Relaxed point defects in La2CeYTi2O10 (Pm)

Each is one defect in a periodic cell, named by the atoms that it adds and removes. Nearby atoms may have rearranged, and its site needn't be the most stable one. Unless it was free, the lattice is the bulk crystal's, which may come from another functional.

One interstitial He atom (Ce2HeLa4O20Ti4Y2, net moment 2 μB), relaxed in r2SCAN with the lattice free:
33
Lattice="6.1896 3.8457 -0.0111 -6.1896 3.8457 0.0111 5.7258 0 10.0119" pbc="T T T"
O -2.441 1.915 0.919
O -2.421 5.761 0.919
La -3.795 3.846 1.523
La 2.394 3.83 1.511
O 0.76 1.915 1.664
O 0.823 5.761 1.93
Ti -0.963 1.915 2.165
Ti -0.957 5.761 2.22
O -1.396 3.839 2.411
O 4.793 3.837 2.4
O 2.308 3.819 3.928
O -3.881 3.857 3.939
O 5.246 5.761 4.027
O 5.189 1.915 4.057
Y -1.877 3.825 4.874
Y 4.312 3.851 4.862
La 1.276 5.761 4.997
La 1.284 1.915 5.076
O 6.311 3.825 5.935
O 0.121 3.851 5.946
O 3.435 1.915 6.1
O 3.428 5.761 6.073
O 7.049 1.915 7.567
O 7.029 5.761 7.561
Ti 6.546 3.822 7.804
Ti 0.357 3.854 7.815
Ce 3.266 1.915 8.42
O 4.882 3.813 8.446
Ce 3.25 5.761 8.419
O -1.307 3.863 8.457
O 1.888 3.838 9.029
O 8.077 3.838 9.018
He 5.751 5.761 9.723
